Relaxed structures from a DFT study of an interstitial O2 molecule in amorphous In-Zn oxide (In:Zn = 1:2)

They can include metastable forms and reference structures, such as a clean host or a free molecule. Learned potentials proposed many of the starting structures, and made any amorphous part.

A periodic cell (In24O86Zn48, net moment 2 μB), relaxed in r2SCAN:
158
Lattice="12.459 0 0 0 12.459 0 0 0 12.459" pbc="T T T"
O 5.809 1.416 0.02
In 12.294 6.825 0.129
In 5.404 3.57 0.236
Zn 1.666 4.03 0.202
O 8.102 12.088 0.178
Zn 1.668 10.8 0.293
Zn 11.992 1.915 0.363
Zn 8.331 2.14 0.378
O 10.208 3.003 0.624
Zn 2.912 1.58 0.721
Zn 4.819 9.409 0.741
O 8.314 6.886 0.822
Zn 8.242 8.991 0.846
O 7.387 3.809 0.983
In 9.256 4.935 0.969
Zn 11.54 9.481 1.033
In 9.967 12.203 1.142
O 5.258 11.263 1.194
O 11.243 5.535 1.313
O 0.013 11.13 1.255
O 1.296 2.478 1.382
O 2.935 9.809 1.427
Zn 6.713 0.143 1.506
In 6.216 6.755 1.514
O 9.682 10.084 1.535
O 0.265 8.075 1.846
O 6.463 8.805 1.773
O 3.912 6.959 1.875
O 11.45 0.97 2.044
O 8.662 1.319 2.192
Zn 2.241 8.164 2.228
O 4.975 3.73 2.421
O 3.541 1.021 2.513
In 3.725 11.406 2.67
In 10.34 2.647 2.769
Zn 3.699 5.201 2.797
Zn 6.971 4.044 2.933
Zn 12.152 5.242 2.941
O 1.728 4.987 2.959
O 9.102 4.484 3.099
In 0.146 11.992 3.124
O 6.875 6.036 3.331
In 1.47 2.852 3.385
Zn 9.196 10.095 3.406
O 6.373 0.424 3.465
Zn 11.607 8.226 3.6
Zn 6.294 9.227 3.619
In 4.905 2.045 3.839
O 11.948 3.495 3.826
Zn 8.766 6.466 3.775
O 9.936 11.858 3.811
O 9.585 8.212 4.032
O 2.057 11.383 3.998
O 12.027 10.084 4.126
O 2.141 8.18 4.225
O 4.73 10.366 4.167
In 8.348 0.732 4.275
O 12.1 6.548 4.415
O 0.682 1.111 4.481
Zn 1.775 6.235 4.512
O 7.616 10.236 4.603
O 3.875 5.647 4.713
O 3.013 2.74 4.78
O 6.795 3.127 4.777
O 9.719 2.229 4.902
Zn 5.713 6.157 4.899
Zn 3.856 8.682 4.853
Zn 1.315 9.846 4.975
Zn 8.691 3.878 5.066
O 5.692 8.078 5.11
Zn 2.51 0.529 5.174
Zn 10.943 11.191 5.323
In 6.007 11.646 5.373
O 4.591 0.769 5.577
O 9.099 5.704 5.585
Zn 8.684 8.979 5.742
In 11.713 2.039 5.754
Zn 3.424 4.263 5.956
In 11.123 5.913 6.143
O 7.714 0.205 6.222
O 1.609 5.626 6.383
O 6.429 5.546 6.551
O 10.063 10.032 6.633
O 11.464 0.034 6.652
Zn 6.242 3.659 6.688
O 11.465 3.931 6.683
O 3.526 8.64 6.856
O 1.061 9.68 6.902
In 5.663 8.629 7.146
O 2.561 12.291 7.059
O 5.377 10.734 7.207
Zn 0.961 4.091 7.313
In 1.67 7.595 7.262
O 7.771 8.21 7.252
O 0.816 2.15 7.351
O 4.435 3.384 7.399
O 11.929 7.423 7.396
In 8.103 6.139 7.545
Zn 11.684 9.388 7.538
Zn 3.093 10.473 7.461
Zn 0.711 0.117 7.594
In 4.116 1.299 7.591
Zn 7.726 1.511 7.676
O 3.723 5.957 7.761
O 7.966 3.518 7.936
O 4.837 6.384 8.028
In 9.734 11.627 7.978
Zn 10.064 3.553 8.057
O 9.958 5.537 8.165
O 9.421 1.089 8.487
O 6.034 1.033 8.622
Zn 6.304 11.554 8.693
Zn 11.167 6.717 9.095
O 11.235 10.581 9.147
O 1.729 4.212 9.154
O 5.88 8.578 9.234
Zn 7.978 8.96 9.15
O 8.097 10.91 9.171
O 1.657 7.639 9.31
O 3.219 1.67 9.457
O 9.746 8.055 9.511
O 3.086 10.587 9.479
O 0.745 0.311 9.574
In 0.65 2.408 9.555
O 11.007 2.948 9.602
O 7.368 6.163 9.707
In 3.743 3.682 9.88
Zn 1.728 9.33 10.022
In 7.786 4.099 10.08
Zn 2.609 12.406 10.135
Zn 1.636 5.914 10.205
Zn 9.916 1.438 10.336
Zn 4.682 9.749 10.268
O 3.704 5.744 10.396
In 5.492 6.83 10.424
Zn 6.304 1.531 10.522
O 5.788 3.509 10.475
Zn 10.997 9.252 10.487
O 12.055 5.989 10.608
O 5.726 11.372 10.636
Zn 12.054 11.699 10.675
O 8.182 2.181 10.885
Zn 11.181 4.246 11.069
In 8.912 7.131 11.209
Zn 7.625 10.963 11.183
O 9.348 5.046 11.259
O 0.545 10.06 11.282
O 7.823 8.994 11.391
O 0.327 3.128 11.514
O 4.425 8.336 11.641
O 10.907 0.411 11.688
O 3.405 3.22 12.09
O 10.797 8.257 12.089
Zn 4.73 12.256 12.065
O 2.769 12.359 12.106
O 5.518 5.757 12.345
O 1.717 5.944 12.327
Zn 3.554 6.551 12.398

A periodic cell (In24O86Zn48, net moment 2 μB), relaxed in HSE06:
158
Lattice="12.459 0 0 0 12.459 0 0 0 12.459" pbc="T T T"
O 5.8 1.413 0.018
In 12.294 6.842 0.123
Zn 1.64 4.027 0.198
O 8.1 12.074 0.176
In 5.418 3.563 0.259
Zn 1.69 10.799 0.285
Zn 11.975 1.901 0.352
Zn 8.327 2.176 0.387
O 10.211 3.006 0.633
Zn 2.9 1.563 0.709
O 8.328 6.872 0.837
Zn 4.831 9.366 0.753
Zn 8.259 8.971 0.867
O 7.387 3.836 1
In 9.276 4.937 0.973
Zn 11.549 9.511 1.028
O 5.264 11.225 1.189
In 9.934 12.219 1.162
O 11.275 5.509 1.266
O 0.06 11.136 1.266
O 1.285 2.46 1.373
O 2.943 9.788 1.425
Zn 6.707 0.118 1.489
In 6.238 6.726 1.526
O 9.683 10.105 1.545
O 0.253 8.086 1.836
O 6.468 8.766 1.795
O 3.913 6.941 1.89
O 11.431 0.95 2.05
O 8.654 1.35 2.186
Zn 2.227 8.158 2.24
O 4.982 3.703 2.442
O 3.569 0.958 2.457
In 3.731 11.365 2.661
In 10.348 2.639 2.762
Zn 3.696 5.191 2.806
Zn 12.143 5.264 2.93
Zn 6.995 4.034 2.952
O 1.729 4.975 2.987
O 9.142 4.509 3.086
In 0.169 12.003 3.112
O 6.876 6.026 3.348
O 6.378 0.406 3.439
In 1.429 2.853 3.362
Zn 9.156 10.134 3.416
Zn 11.576 8.268 3.598
Zn 6.269 9.198 3.639
In 4.909 1.97 3.767
O 11.941 3.507 3.803
Zn 8.779 6.478 3.794
O 9.843 11.9 3.823
O 9.558 8.251 4.026
O 2.063 11.393 3.986
O 11.994 10.144 4.128
O 2.125 8.181 4.236
O 4.722 10.359 4.175
In 8.304 0.829 4.283
O 12.061 6.579 4.374
O 0.665 1.118 4.47
Zn 1.766 6.224 4.542
O 7.575 10.214 4.623
O 3.008 2.648 4.687
O 6.907 3.072 4.742
O 3.858 5.604 4.741
O 9.759 2.242 4.89
Zn 5.709 6.149 4.921
Zn 3.828 8.702 4.883
Zn 8.78 3.917 5.046
Zn 1.284 9.862 4.952
O 5.649 8.06 5.131
Zn 2.524 0.535 5.158
Zn 10.892 11.282 5.311
In 6.022 11.635 5.367
O 4.619 0.755 5.55
O 9.175 5.733 5.592
In 11.726 2.056 5.758
Zn 3.605 4.086 5.82
Zn 8.687 9 5.754
O 7.69 0.237 6.199
In 11.209 5.934 6.152
O 1.383 5.752 6.407
O 6.471 5.529 6.546
O 10.05 10.086 6.624
O 11.479 0.072 6.662
Zn 6.357 3.637 6.654
O 11.464 3.94 6.681
O 3.509 8.647 6.878
O 1.053 9.72 6.887
In 5.654 8.639 7.143
O 2.59 12.322 7.056
O 7.758 8.213 7.25
O 5.389 10.732 7.206
O 0.83 2.192 7.347
O 4.535 3.316 7.292
Zn 1.007 4.125 7.312
In 1.614 7.663 7.275
O 11.869 7.493 7.415
In 8.122 6.159 7.519
Zn 11.671 9.442 7.516
Zn 3.099 10.493 7.469
Zn 0.737 0.159 7.583
In 4.187 1.277 7.582
Zn 7.76 1.478 7.702
O 3.65 5.885 7.68
O 7.995 3.486 7.96
O 4.716 6.308 7.995
In 9.739 11.6 8.024
Zn 10.069 3.594 8.054
O 9.944 5.555 8.18
O 9.425 1.033 8.536
O 6.069 1.006 8.638
Zn 6.314 11.533 8.711
Zn 11.143 6.74 9.1
O 1.746 4.19 9.173
O 5.844 8.523 9.215
Zn 7.946 8.926 9.164
O 11.241 10.586 9.165
O 8.097 10.871 9.185
O 1.659 7.65 9.31
O 3.327 1.661 9.451
In 0.591 2.44 9.536
O 9.721 8.059 9.548
O 3.079 10.588 9.48
O 0.757 0.36 9.571
O 10.981 2.964 9.608
O 7.356 6.159 9.713
In 3.721 3.654 9.976
Zn 1.718 9.341 10.028
In 7.779 4.11 10.074
Zn 2.62 12.432 10.116
Zn 1.64 5.922 10.201
Zn 4.669 9.716 10.257
Zn 9.901 1.451 10.364
O 3.718 5.726 10.389
In 5.495 6.804 10.447
Zn 6.303 1.553 10.525
O 5.785 3.522 10.499
Zn 10.98 9.257 10.499
O 12.053 6.008 10.606
O 5.716 11.327 10.64
Zn 12.073 11.725 10.668
O 8.174 2.211 10.898
Zn 11.178 4.271 11.075
In 8.902 7.123 11.226
Zn 7.607 10.928 11.198
O 9.331 5.052 11.27
O 0.538 10.075 11.283
O 7.799 8.961 11.42
O 0.317 3.125 11.505
O 4.431 8.311 11.641
O 10.903 0.407 11.703
O 3.41 3.233 12.13
O 10.797 8.265 12.102
Zn 4.743 12.23 12.07
O 2.784 12.353 12.082
O 1.712 5.949 12.324
O 5.515 5.748 12.37
Zn 3.555 6.546 12.411

A periodic cell (In24O86Zn48, charge -1, net moment 1 μB), relaxed in r2SCAN:
158
Lattice="12.459 0 0 0 12.459 0 0 0 12.459" pbc="T T T"
In 12.306 6.893 0.141
In 5.354 3.595 0.189
Zn 1.648 4.055 0.218
O 8.085 12.05 0.195
Zn 1.656 10.829 0.31
Zn 11.956 1.953 0.432
Zn 8.348 2.201 0.411
Zn 2.887 1.6 0.726
O 10.222 3.053 0.705
Zn 4.785 9.394 0.744
O 7.392 3.916 0.825
O 8.321 6.934 0.834
Zn 8.213 9.054 0.863
In 9.311 5.006 0.999
Zn 11.508 9.543 1.074
O 5.219 11.258 1.131
In 9.91 12.246 1.237
O 11.292 5.594 1.342
O 0.009 11.187 1.268
O 1.284 2.505 1.419
O 2.915 9.838 1.439
Zn 6.691 0.104 1.48
In 6.216 6.758 1.483
O 9.661 10.116 1.593
O 6.439 8.811 1.787
O 3.894 7.011 1.853
O 0.249 8.142 1.863
O 11.406 1.008 2.134
O 8.608 1.38 2.17
Zn 2.227 8.194 2.236
O 4.931 3.76 2.323
O 3.527 1.026 2.51
Zn 3.699 5.235 2.749
In 3.776 11.411 2.689
Zn 6.98 4.038 2.772
In 10.294 2.712 2.857
O 1.728 5.018 2.983
Zn 12.171 5.287 2.977
O 9.096 4.556 3.089
In 0.193 12.047 3.133
O 6.86 6.026 3.301
O 6.285 0.252 3.421
In 1.484 2.893 3.424
Zn 9.088 10.148 3.453
Zn 11.596 8.281 3.622
Zn 8.762 6.502 3.744
Zn 6.276 9.122 3.661
In 4.919 2.043 3.805
O 9.726 11.948 3.831
O 11.956 3.537 3.873
O 9.589 8.256 4.011
O 2.078 11.407 4.002
O 11.991 10.179 4.134
O 2.108 8.206 4.226
O 4.719 10.289 4.169
In 8.174 0.95 4.273
O 6.898 2.824 4.298
O 12.161 6.606 4.447
O 0.687 1.155 4.516
Zn 1.81 6.255 4.547
O 3.902 5.653 4.652
O 7.555 10.13 4.695
O 3.058 2.78 4.792
Zn 3.854 8.608 4.829
O 9.641 2.388 4.977
Zn 5.756 6.026 4.958
Zn 1.292 9.884 4.982
Zn 8.379 4.002 5.126
O 5.675 7.958 5.14
Zn 2.523 0.56 5.166
Zn 10.814 11.275 5.272
In 6.003 11.601 5.368
O 4.585 0.757 5.582
O 9.165 5.854 5.565
In 11.666 2.106 5.76
Zn 8.684 8.894 5.777
Zn 3.443 4.348 5.981
In 11.132 5.956 6.141
O 7.661 0.258 6.226
O 6.842 4.964 6.165
O 1.783 5.646 6.461
O 11.399 0.078 6.626
O 10.033 10.04 6.616
O 11.503 3.999 6.729
O 3.461 8.71 6.812
O 1.021 9.725 6.905
O 2.511 12.319 7.055
In 5.571 8.569 7.17
O 5.35 10.713 7.208
Zn 0.974 4.124 7.334
O 4.76 6.367 7.332
In 1.684 7.636 7.281
O 7.706 8.107 7.259
O 0.779 2.169 7.363
O 11.953 7.441 7.41
Zn 3.079 10.518 7.448
O 4.231 3.414 7.527
Zn 6.069 3.86 7.542
In 8.084 6.065 7.51
Zn 11.66 9.42 7.52
Zn 0.651 0.139 7.574
In 4.064 1.296 7.584
Zn 7.723 1.545 7.687
In 9.704 11.641 7.965
Zn 10.088 3.612 8.109
O 7.94 3.548 8.192
O 9.949 5.566 8.182
O 5.419 5.766 8.318
O 9.393 1.093 8.525
O 6.001 1.085 8.609
Zn 6.277 11.584 8.661
Zn 11.15 6.761 9.1
Zn 7.946 8.94 9.131
O 11.216 10.632 9.143
O 8.06 10.9 9.132
O 1.655 4.234 9.187
O 5.858 8.588 9.239
O 1.674 7.691 9.322
O 3.177 1.672 9.464
O 9.758 8.117 9.511
O 3.08 10.618 9.471
O 0.701 0.315 9.567
In 0.633 2.407 9.569
O 10.994 2.958 9.641
O 7.47 6.219 9.827
In 3.679 3.712 9.851
Zn 1.71 9.385 10.024
Zn 2.567 12.417 10.133
Zn 1.623 5.961 10.205
In 7.83 4.165 10.294
O 3.652 5.774 10.347
Zn 4.676 9.771 10.27
Zn 9.901 1.448 10.367
O 5.772 3.553 10.421
In 5.48 6.816 10.36
Zn 6.296 1.57 10.514
Zn 10.999 9.307 10.492
O 12.068 6.056 10.614
O 5.712 11.411 10.603
Zn 12.011 11.746 10.709
O 8.175 2.186 10.943
Zn 11.244 4.292 11.075
In 8.933 7.197 11.23
Zn 7.609 10.987 11.154
O 9.456 5.111 11.316
O 0.527 10.107 11.286
O 7.826 9.041 11.405
O 0.317 3.127 11.544
O 4.404 8.353 11.62
O 10.878 0.447 11.75
Zn 4.696 12.284 12.03
O 3.357 3.232 12.054
O 10.801 8.316 12.103
O 2.734 12.389 12.101
O 5.472 5.789 12.311
O 1.712 5.972 12.349
Zn 3.542 6.603 12.367
O 5.771 1.441 12.454

A periodic cell (In24O86Zn48, charge -1, net moment 1 μB), relaxed in HSE06:
158
Lattice="12.459 0 0 0 12.459 0 0 0 12.459" pbc="T T T"
In 5.354 3.597 0.185
Zn 1.641 4.041 0.2
In 12.291 6.883 0.154
O 8.082 12.055 0.19
Zn 1.676 10.838 0.312
Zn 11.946 1.944 0.436
Zn 8.331 2.215 0.413
Zn 2.895 1.597 0.732
O 10.213 3.053 0.713
O 7.381 3.922 0.83
O 8.325 6.923 0.833
Zn 4.786 9.374 0.756
Zn 8.232 9.037 0.872
In 9.304 4.997 1.001
Zn 11.525 9.559 1.069
O 5.22 11.242 1.138
In 9.895 12.256 1.225
O 11.279 5.589 1.344
O 0.041 11.191 1.281
O 1.286 2.494 1.42
O 2.923 9.835 1.448
Zn 6.685 0.096 1.481
In 6.222 6.753 1.472
O 9.667 10.138 1.589
O 3.892 6.998 1.845
O 6.446 8.792 1.794
O 0.241 8.139 1.864
O 11.388 0.992 2.131
O 8.607 1.377 2.167
Zn 2.223 8.193 2.239
O 4.922 3.747 2.311
O 3.555 1.003 2.501
In 3.775 11.401 2.689
Zn 6.964 4.04 2.768
Zn 3.695 5.227 2.752
In 10.284 2.701 2.852
O 1.722 5.007 3.001
Zn 12.166 5.285 2.982
O 9.094 4.551 3.083
In 0.188 12.049 3.133
O 6.86 6.031 3.285
O 6.294 0.259 3.422
In 1.463 2.89 3.416
Zn 9.102 10.166 3.455
Zn 11.59 8.287 3.626
Zn 8.762 6.507 3.737
Zn 6.27 9.128 3.669
In 4.922 2.03 3.792
O 11.943 3.523 3.855
O 9.717 11.962 3.852
O 9.585 8.269 4.009
O 2.075 11.421 3.993
O 11.983 10.199 4.141
O 2.117 8.205 4.23
O 4.717 10.3 4.172
In 8.171 0.959 4.269
O 6.886 2.828 4.292
O 12.154 6.607 4.449
O 0.666 1.158 4.509
Zn 1.814 6.253 4.554
O 3.911 5.633 4.653
O 7.552 10.14 4.686
O 3.045 2.755 4.76
Zn 5.758 6.035 4.944
Zn 3.854 8.625 4.852
O 9.644 2.389 4.969
Zn 1.288 9.888 4.965
Zn 8.382 4.01 5.103
Zn 2.525 0.573 5.155
O 5.672 7.963 5.155
Zn 10.811 11.305 5.29
In 6.005 11.612 5.362
O 4.592 0.763 5.576
O 9.178 5.862 5.554
In 11.661 2.114 5.755
Zn 8.679 8.929 5.78
Zn 3.448 4.314 5.954
In 11.132 5.964 6.134
O 7.637 0.281 6.198
O 6.855 4.984 6.168
O 1.792 5.656 6.469
O 11.406 0.099 6.641
O 10.043 10.052 6.629
O 11.498 4.013 6.716
O 3.468 8.713 6.83
O 1.032 9.704 6.891
O 2.524 12.338 7.052
In 5.576 8.59 7.17
O 5.372 10.717 7.201
Zn 0.967 4.146 7.346
In 1.693 7.636 7.288
O 7.705 8.114 7.256
O 0.751 2.195 7.37
O 4.771 6.369 7.358
O 11.958 7.428 7.407
O 4.247 3.403 7.503
Zn 6.081 3.868 7.531
In 8.091 6.086 7.479
Zn 11.673 9.407 7.506
Zn 3.066 10.526 7.457
Zn 0.668 0.18 7.573
In 4.1 1.294 7.576
Zn 7.749 1.521 7.688
In 9.738 11.609 8.011
Zn 10.08 3.639 8.1
O 7.945 3.534 8.191
O 9.932 5.583 8.166
O 5.405 5.764 8.318
O 9.391 1.041 8.551
O 6.023 1.075 8.603
Zn 6.3 11.579 8.663
Zn 11.145 6.754 9.097
Zn 7.939 8.919 9.145
O 8.074 10.876 9.136
O 1.652 4.214 9.202
O 5.848 8.565 9.232
O 11.245 10.611 9.155
O 1.657 7.689 9.319
O 3.256 1.66 9.457
O 9.759 8.104 9.535
O 3.073 10.617 9.474
O 0.711 0.353 9.574
In 0.58 2.428 9.566
O 10.966 2.974 9.637
O 7.457 6.221 9.829
In 3.671 3.698 9.864
Zn 1.71 9.381 10.029
Zn 2.577 12.437 10.128
Zn 1.618 5.96 10.214
In 7.819 4.174 10.278
Zn 4.675 9.759 10.26
Zn 9.883 1.458 10.379
O 5.767 3.567 10.421
O 3.648 5.756 10.358
In 5.467 6.803 10.362
Zn 6.291 1.593 10.503
Zn 11.002 9.29 10.505
O 12.055 6.056 10.623
O 5.713 11.391 10.599
Zn 12.035 11.752 10.705
O 8.166 2.213 10.942
Zn 11.226 4.299 11.084
In 8.924 7.185 11.235
Zn 7.601 10.97 11.161
O 9.429 5.109 11.322
O 0.534 10.111 11.295
O 7.839 9.029 11.416
O 0.296 3.12 11.542
O 4.407 8.347 11.616
O 10.875 0.437 11.745
Zn 4.717 12.272 12.037
O 3.362 3.233 12.057
O 10.807 8.31 12.119
O 2.754 12.389 12.094
O 5.48 5.789 12.312
O 5.767 1.448 12.444
O 1.693 5.972 12.356
Zn 3.537 6.594 12.364

A periodic cell (In24O86Zn48, charge -2), relaxed in r2SCAN:
158
Lattice="12.459 0 0 0 12.459 0 0 0 12.459" pbc="T T T"
Zn 1.628 4.05 0.125
Zn 3.415 6.798 0.115
In 12.28 6.898 0.134
In 5.332 3.631 0.161
O 8.091 12.121 0.158
Zn 1.683 10.847 0.265
Zn 11.952 1.949 0.422
Zn 8.325 2.29 0.417
Zn 2.871 1.627 0.68
O 10.234 3.066 0.744
Zn 4.776 9.439 0.709
O 7.345 4.005 0.864
O 8.338 6.968 1.018
Zn 8.164 9.134 0.959
Zn 11.531 9.593 1.048
In 9.324 5.012 1.059
O 5.207 11.293 1.092
In 9.905 12.289 1.23
O 0.051 11.213 1.258
Zn 6.688 0.124 1.437
O 1.289 2.563 1.397
O 11.321 5.606 1.378
In 6.209 6.734 1.449
O 2.917 9.879 1.438
O 9.672 10.164 1.595
O 0.261 8.165 1.841
O 6.372 8.802 1.77
O 3.834 7.092 2.004
O 11.431 1.026 2.131
O 8.623 1.41 2.152
O 4.884 3.774 2.316
Zn 2.196 8.305 2.328
O 3.538 1.04 2.44
In 3.783 11.438 2.685
Zn 6.928 4.068 2.795
Zn 3.696 5.259 2.79
In 10.326 2.721 2.882
Zn 12.256 5.319 2.971
O 9.104 4.566 3.136
O 1.756 5.033 3.076
In 0.21 12.052 3.136
O 6.828 6.046 3.297
O 6.291 0.215 3.371
In 1.458 2.9 3.417
Zn 9.126 10.161 3.465
Zn 11.623 8.327 3.593
Zn 6.258 9.129 3.643
Zn 8.734 6.526 3.732
In 4.93 2.011 3.757
O 9.751 11.967 3.816
O 11.955 3.594 3.928
O 9.631 8.253 3.997
O 2.095 11.448 4.018
O 12.007 10.204 4.136
In 8.176 0.94 4.238
O 6.897 2.768 4.222
O 4.714 10.317 4.173
O 2.096 8.304 4.295
O 12.276 6.67 4.409
O 0.652 1.177 4.511
O 3.884 5.64 4.713
Zn 1.876 6.347 4.673
O 7.574 10.11 4.666
O 3.046 2.695 4.753
Zn 3.84 8.675 4.901
O 9.652 2.384 4.977
Zn 5.728 6.061 4.981
Zn 8.403 3.967 5.085
O 5.658 7.995 5.108
Zn 1.278 9.941 5.088
Zn 2.511 0.598 5.197
Zn 10.829 11.311 5.29
In 6.015 11.602 5.356
O 4.649 0.788 5.564
O 9.226 5.882 5.582
In 11.654 2.118 5.817
Zn 8.758 8.932 5.778
Zn 3.431 4.211 5.921
O 6.883 4.874 5.994
In 11.223 6.004 6.018
O 7.682 0.224 6.176
O 1.91 5.535 6.547
O 11.333 0.13 6.645
O 10.12 10.026 6.608
O 11.406 4.099 6.823
O 3.476 8.665 6.915
O 0.904 10.265 6.967
In 5.656 8.625 7.147
O 2.587 12.359 7.063
O 7.754 8.165 7.247
O 5.382 10.73 7.197
O 0.742 2.18 7.324
In 8.004 6.106 7.331
O 5.024 6.454 7.299
Zn 0.906 4.12 7.368
O 4.258 3.424 7.524
Zn 6.086 3.921 7.497
O 11.569 7.381 7.472
Zn 11.793 9.274 7.5
Zn 2.955 10.474 7.466
Zn 0.632 12.313 7.514
In 4.124 1.277 7.585
Zn 7.714 1.451 7.657
In 2.928 6.847 7.875
In 9.728 11.538 8.01
O 7.868 3.361 8.116
Zn 9.955 3.578 8.088
O 5.935 5.858 8.294
O 9.313 0.945 8.62
O 5.999 1.04 8.645
O 9.416 5.389 8.643
Zn 6.277 11.551 8.697
Zn 10.873 6.636 9.101
O 1.593 4.195 9.225
O 1.545 7.639 9.189
Zn 7.866 8.869 9.23
O 11.242 10.559 9.17
O 8.043 10.825 9.154
O 5.815 8.574 9.257
O 3.158 1.665 9.433
O 0.676 0.256 9.509
In 0.573 2.336 9.509
O 3.02 10.577 9.474
O 10.95 2.931 9.597
O 9.632 8.083 9.626
In 3.67 3.697 9.779
O 3.585 5.865 9.755
Zn 1.61 9.324 9.917
Zn 2.547 12.404 10.081
In 7.931 4.307 10.171
Zn 1.442 5.936 10.192
Zn 4.624 9.76 10.255
Zn 9.86 1.437 10.391
O 5.758 3.647 10.404
O 7.338 6.283 10.412
In 5.377 6.774 10.371
Zn 6.348 1.705 10.472
Zn 10.938 9.255 10.48
O 11.964 6.061 10.609
O 5.678 11.362 10.617
Zn 12.008 11.703 10.702
O 8.195 2.337 10.947
Zn 11.196 4.25 11.062
Zn 7.595 11.004 11.161
O 0.558 10.076 11.286
O 9.503 5.143 11.433
In 8.908 7.24 11.415
O 0.283 3.094 11.503
O 7.793 9.099 11.529
O 4.298 8.348 11.623
O 10.892 0.44 11.746
O 3.338 3.272 11.973
Zn 4.701 12.338 11.984
O 10.804 8.341 12.141
O 2.732 12.425 12.055
O 1.717 5.989 12.244
O 5.779 1.49 12.409
O 5.163 5.809 12.378

A periodic cell (In24O86Zn48, charge -2), relaxed in HSE06:
158
Lattice="12.459 0 0 0 12.459 0 0 0 12.459" pbc="T T T"
Zn 1.625 4.032 0.107
Zn 3.417 6.785 0.109
In 12.271 6.888 0.144
In 5.328 3.631 0.155
O 8.087 12.12 0.156
Zn 1.698 10.855 0.269
Zn 11.941 1.944 0.425
Zn 8.309 2.303 0.418
Zn 2.881 1.624 0.684
Zn 4.772 9.411 0.728
O 10.223 3.064 0.754
O 7.337 4.015 0.86
O 8.348 6.956 1.017
Zn 8.179 9.119 0.966
Zn 11.544 9.602 1.045
In 9.328 5.004 1.058
O 5.211 11.273 1.098
In 9.889 12.297 1.217
O 0.075 11.216 1.268
Zn 6.682 0.114 1.44
O 1.294 2.551 1.4
O 11.321 5.596 1.379
In 6.23 6.722 1.435
O 2.921 9.875 1.447
O 9.677 10.183 1.593
O 0.251 8.16 1.843
O 6.378 8.776 1.776
O 3.811 7.084 1.995
O 11.411 1.011 2.127
O 8.62 1.406 2.149
O 4.876 3.765 2.301
Zn 2.189 8.302 2.338
O 3.569 1.02 2.431
In 3.784 11.428 2.681
Zn 6.91 4.071 2.784
Zn 3.689 5.256 2.794
In 10.314 2.709 2.876
Zn 12.249 5.312 2.984
O 9.104 4.565 3.125
O 1.747 5.02 3.099
In 0.202 12.056 3.132
O 6.824 6.048 3.284
O 6.3 0.218 3.374
In 1.444 2.897 3.412
Zn 9.143 10.177 3.468
Zn 11.618 8.327 3.6
Zn 6.249 9.134 3.648
In 4.933 2 3.747
Zn 8.735 6.526 3.726
O 9.742 11.982 3.837
O 11.945 3.571 3.91
O 9.627 8.261 3.998
O 2.09 11.46 3.999
O 11.992 10.222 4.135
In 8.172 0.948 4.232
O 6.887 2.769 4.207
O 4.711 10.327 4.173
O 2.098 8.304 4.308
O 12.265 6.665 4.423
O 0.64 1.176 4.504
O 3.041 2.684 4.725
O 3.89 5.628 4.713
Zn 1.878 6.341 4.686
O 7.573 10.118 4.652
Zn 3.838 8.692 4.923
O 9.653 2.388 4.967
Zn 5.726 6.07 4.973
Zn 8.397 3.971 5.06
O 5.654 8.002 5.118
Zn 1.268 9.955 5.066
Zn 2.52 0.598 5.184
Zn 10.823 11.336 5.307
In 6.019 11.609 5.349
O 4.65 0.788 5.555
O 9.227 5.887 5.577
In 11.65 2.126 5.804
Zn 8.745 8.96 5.781
Zn 3.436 4.192 5.907
O 6.887 4.88 5.989
In 11.207 6.024 6.025
O 7.66 0.253 6.151
O 1.937 5.532 6.565
O 10.115 10.043 6.62
O 11.335 0.154 6.654
O 11.406 4.12 6.809
O 3.484 8.667 6.934
O 0.901 10.277 6.951
In 5.659 8.631 7.149
O 2.598 12.372 7.059
O 7.751 8.159 7.242
O 5.428 10.723 7.184
O 0.711 2.196 7.329
In 7.997 6.112 7.308
O 5.042 6.465 7.32
Zn 0.899 4.136 7.38
O 4.27 3.409 7.509
Zn 6.093 3.932 7.498
O 11.57 7.385 7.476
Zn 11.796 9.282 7.491
Zn 2.91 10.469 7.484
Zn 0.643 12.357 7.506
In 4.154 1.269 7.575
Zn 7.736 1.443 7.661
In 2.95 6.843 7.882
In 9.749 11.52 8.046
O 7.873 3.362 8.123
Zn 9.951 3.613 8.082
O 5.939 5.869 8.28
O 9.313 0.912 8.636
O 6.019 1.03 8.636
O 9.39 5.411 8.632
Zn 6.3 11.546 8.695
Zn 10.859 6.64 9.101
O 1.591 4.174 9.239
O 1.58 7.631 9.198
Zn 7.864 8.858 9.23
O 11.252 10.55 9.188
O 8.058 10.809 9.162
O 5.814 8.558 9.254
O 3.234 1.648 9.427
O 0.684 0.289 9.515
In 0.525 2.352 9.505
O 3.015 10.574 9.481
O 10.928 2.948 9.592
O 9.627 8.077 9.646
O 3.602 5.842 9.743
In 3.67 3.68 9.774
Zn 1.625 9.31 9.948
Zn 2.554 12.42 10.079
In 7.921 4.315 10.169
Zn 1.44 5.931 10.194
Zn 4.629 9.751 10.248
Zn 9.844 1.449 10.396
O 5.751 3.655 10.404
O 7.325 6.276 10.437
In 5.374 6.765 10.369
Zn 6.343 1.721 10.461
Zn 10.933 9.243 10.495
O 11.959 6.068 10.611
O 5.68 11.349 10.61
Zn 12.028 11.709 10.699
O 8.189 2.358 10.945
Zn 11.189 4.264 11.062
Zn 7.587 10.986 11.167
O 0.561 10.076 11.296
O 9.491 5.144 11.436
In 8.899 7.231 11.419
O 0.264 3.089 11.501
O 7.808 9.088 11.542
O 4.3 8.338 11.617
O 10.886 0.434 11.742
O 3.343 3.274 11.967
Zn 4.72 12.323 11.992
O 2.75 12.424 12.051
O 1.704 5.986 12.243
O 10.808 8.331 12.154
O 5.776 1.495 12.402
O 5.171 5.808 12.385
